Relaxed structures from a DFT study of CH3N(CH2)CH3 adsorbed on Al-terminated Al3Ta(110)

They can include metastable forms and reference structures, such as a clean host or a free molecule. Learned potentials proposed many of the starting structures, and made any amorphous part.

A slab (Al66C3H8NTa18), relaxed in rev-vdW-DF2 with the first 48 atoms held:
96
Lattice="10.8783 0 0 -2.7196 12.8247 0 0 0 25" pbc="T T F"
Al 1.36 2.138 6
Al 4.079 2.138 6
Al 6.799 2.138 6
Al 9.518 2.138 6
Al -1.36 6.412 6
Al 1.36 6.412 6
Al 4.079 6.412 6
Al 6.799 6.412 6
Al -1.36 10.687 6
Al 1.36 10.687 6
Al 4.079 10.687 6
Al 6.799 10.687 6
Al 0 0 7.36
Ta 2.72 0 7.36
Al 5.439 0 7.36
Ta 8.159 0 7.36
Ta 0 4.275 7.36
Al 2.72 4.275 7.36
Ta 5.439 4.275 7.36
Al 8.159 4.275 7.36
Al 0 8.55 7.36
Ta 2.72 8.55 7.36
Al 5.439 8.55 7.36
Ta 8.159 8.55 7.36
Al 1.36 2.138 8.72
Al 4.079 2.138 8.72
Al 6.799 2.138 8.72
Al 9.518 2.138 8.72
Al -1.36 6.412 8.72
Al 1.36 6.412 8.72
Al 4.079 6.412 8.72
Al 6.799 6.412 8.72
Al -1.36 10.687 8.72
Al 1.36 10.687 8.72
Al 4.079 10.687 8.72
Al 6.799 10.687 8.72
Ta 0 0 10.079
Al 2.72 0 10.079
Ta 5.439 0 10.079
Al 8.159 0 10.079
Al 0 4.275 10.079
Ta 2.72 4.275 10.079
Al 5.439 4.275 10.079
Ta 8.159 4.275 10.079
Ta 0 8.55 10.079
Al 2.72 8.55 10.079
Ta 5.439 8.55 10.079
Al 8.159 8.55 10.079
Al 1.361 2.141 11.41
Al 4.083 2.132 11.413
Al 6.801 2.134 11.411
Al 9.522 2.141 11.411
Al 1.357 6.418 11.41
Al 4.081 6.419 11.414
Al 6.797 6.41 11.412
Al 9.518 6.41 11.411
Al -1.357 10.688 11.405
Al 1.361 10.684 11.424
Al 6.796 10.691 11.405
Al 4.077 10.69 11.459
Ta 8.176 0.001 12.769
Ta 0 4.276 12.786
Ta 5.442 4.268 12.796
Ta 8.153 8.543 12.785
Ta 2.712 8.565 12.764
Ta 0 12.816 12.784
Al 0.006 0.007 12.987
Al 2.72 4.275 13.001
Al 8.16 4.269 13.001
Al 0.001 8.566 13.01
Al 5.426 8.58 13.025
Al 2.73 12.768 12.974
Al 1.367 2.131 14.047
Al 4.081 2.127 14.046
Al 6.804 2.117 14.047
Al 9.523 2.129 14.044
Al -1.355 6.414 14.048
Al 1.367 6.423 14.038
Al 4.064 6.426 14.047
Al 6.791 6.413 14.045
Al -1.38 10.7 14.03
Al 6.81 10.71 14.036
Al 1.337 10.67 14.17
Al 4.106 10.687 14.247
C 3.332 11.104 16.107
H 2.308 8.684 16.212
N 1.864 10.748 16.174
H 3.417 12.196 16.221
H 1.172 12.722 16.483
H 0.648 9.101 16.733
C 1.704 9.407 16.778
H 3.854 10.642 16.965
H 0.036 11.446 16.989
C 1.097 11.737 16.963
H 2.041 9.429 17.829
H 1.494 11.789 17.991

A slab (Al66C3H8NTa18), relaxed in rev-vdW-DF2 with the first 48 atoms held:
96
Lattice="10.8783 0 0 -2.7196 12.8247 0 0 0 25" pbc="T T F"
Al 1.36 2.138 6
Al 4.079 2.138 6
Al 6.799 2.138 6
Al 9.518 2.138 6
Al -1.36 6.412 6
Al 1.36 6.412 6
Al 4.079 6.412 6
Al 6.799 6.412 6
Al -1.36 10.687 6
Al 1.36 10.687 6
Al 4.079 10.687 6
Al 6.799 10.687 6
Al 0 0 7.36
Ta 2.72 0 7.36
Al 5.439 0 7.36
Ta 8.159 0 7.36
Ta 0 4.275 7.36
Al 2.72 4.275 7.36
Ta 5.439 4.275 7.36
Al 8.159 4.275 7.36
Al 0 8.55 7.36
Ta 2.72 8.55 7.36
Al 5.439 8.55 7.36
Ta 8.159 8.55 7.36
Al 1.36 2.138 8.72
Al 4.079 2.138 8.72
Al 6.799 2.138 8.72
Al 9.518 2.138 8.72
Al -1.36 6.412 8.72
Al 1.36 6.412 8.72
Al 4.079 6.412 8.72
Al 6.799 6.412 8.72
Al -1.36 10.687 8.72
Al 1.36 10.687 8.72
Al 4.079 10.687 8.72
Al 6.799 10.687 8.72
Ta 0 0 10.079
Al 2.72 0 10.079
Ta 5.439 0 10.079
Al 8.159 0 10.079
Al 0 4.275 10.079
Ta 2.72 4.275 10.079
Al 5.439 4.275 10.079
Ta 8.159 4.275 10.079
Ta 0 8.55 10.079
Al 2.72 8.55 10.079
Ta 5.439 8.55 10.079
Al 8.159 8.55 10.079
Al 1.357 2.142 11.405
Al 4.082 2.139 11.405
Al 6.8 2.135 11.424
Al -1.357 6.409 11.411
Al 1.364 6.416 11.411
Al 4.08 6.415 11.41
Al 6.802 6.407 11.414
Al -1.361 10.685 11.412
Al 1.359 10.684 11.411
Al 4.077 10.693 11.41
Al 6.801 10.694 11.414
Al 9.516 2.14 11.459
Ta 8.152 0.015 12.764
Ta 0.018 4.276 12.769
Ta 5.439 4.266 12.785
Ta 8.162 8.542 12.796
Ta 2.72 8.55 12.786
Ta -0.005 12.818 12.785
Al 5.44 0.016 13.01
Al 10.866 0.03 13.026
Al 8.169 4.218 12.973
Al 2.725 4.282 12.987
Al 0.002 8.544 13.001
Al 5.44 8.55 13.001
Al 1.371 2.16 14.036
Al 4.06 2.15 14.03
Al -1.355 6.392 14.047
Al 1.365 6.404 14.044
Al 4.086 6.406 14.047
Al 6.801 6.402 14.046
Al -1.368 10.688 14.045
Al 1.365 10.689 14.048
Al 4.087 10.697 14.037
Al 6.784 10.701 14.046
Al 6.776 2.118 14.171
Al 9.546 2.139 14.247
C 8.768 2.565 16.104
H 7.779 0.133 16.201
N 7.306 2.191 16.175
H 8.838 3.66 16.205
H 6.585 4.153 16.497
H 6.115 0.523 16.729
C 7.167 0.844 16.772
H 9.296 2.12 16.968
H 5.471 2.857 17.003
C 6.528 3.164 16.973
H 7.507 0.866 17.823
H 6.929 3.218 17.999

A slab (Al66C3H8NTa18), relaxed in rev-vdW-DF2 with the first 48 atoms held:
96
Lattice="10.8783 0 0 -2.7196 12.8247 0 0 0 25" pbc="T T F"
Al 1.36 2.138 6
Al 4.079 2.138 6
Al 6.799 2.138 6
Al 9.518 2.138 6
Al -1.36 6.412 6
Al 1.36 6.412 6
Al 4.079 6.412 6
Al 6.799 6.412 6
Al -1.36 10.687 6
Al 1.36 10.687 6
Al 4.079 10.687 6
Al 6.799 10.687 6
Al 0 0 7.36
Ta 2.72 0 7.36
Al 5.439 0 7.36
Ta 8.159 0 7.36
Ta 0 4.275 7.36
Al 2.72 4.275 7.36
Ta 5.439 4.275 7.36
Al 8.159 4.275 7.36
Al 0 8.55 7.36
Ta 2.72 8.55 7.36
Al 5.439 8.55 7.36
Ta 8.159 8.55 7.36
Al 1.36 2.138 8.72
Al 4.079 2.138 8.72
Al 6.799 2.138 8.72
Al 9.518 2.138 8.72
Al -1.36 6.412 8.72
Al 1.36 6.412 8.72
Al 4.079 6.412 8.72
Al 6.799 6.412 8.72
Al -1.36 10.687 8.72
Al 1.36 10.687 8.72
Al 4.079 10.687 8.72
Al 6.799 10.687 8.72
Ta 0 0 10.079
Al 2.72 0 10.079
Ta 5.439 0 10.079
Al 8.159 0 10.079
Al 0 4.275 10.079
Ta 2.72 4.275 10.079
Al 5.439 4.275 10.079
Ta 8.159 4.275 10.079
Ta 0 8.55 10.079
Al 2.72 8.55 10.079
Ta 5.439 8.55 10.079
Al 8.159 8.55 10.079
Al 1.362 2.143 11.413
Al 4.081 2.141 11.412
Al 6.802 2.133 11.409
Al 9.519 2.135 11.413
Al -1.357 6.411 11.404
Al 1.361 6.415 11.425
Al 6.797 6.408 11.406
Al -1.36 10.691 11.412
Al 1.358 10.683 11.41
Al 4.081 10.68 11.414
Al 6.798 10.688 11.41
Al 4.077 6.411 11.457
Ta 2.718 0.011 12.794
Ta -0.001 4.285 12.784
Ta 5.457 4.273 12.769
Ta 2.71 8.536 12.763
Ta 8.157 8.556 12.785
Ta 5.442 12.821 12.789
Al 0 0.004 12.998
Al 5.441 0.002 13.004
Al 2.731 4.333 12.974
Al 8.163 4.267 12.988
Al 0.001 8.536 13.01
Al 5.426 8.517 13.025
Al 1.364 2.148 14.047
Al 6.8 2.145 14.044
Al 9.521 2.143 14.048
Al 4.087 2.159 14.046
Al 6.81 6.389 14.037
Al 9.499 6.399 14.029
Al -1.355 10.689 14.048
Al 1.368 10.679 14.039
Al 4.065 10.67 14.046
Al 6.789 10.684 14.045
Al 1.337 6.431 14.169
Al 4.106 6.412 14.249
C 3.33 5.99 16.106
H 3.402 4.895 16.209
N 1.866 6.361 16.173
H 2.33 8.419 16.194
H 1.147 4.397 16.495
H 0.668 8.024 16.723
C 1.721 7.708 16.767
C 1.087 5.386 16.97
H 0.03 5.692 16.997
H 3.855 6.44 16.968
H 2.061 7.69 17.818
H 1.486 5.334 17.997
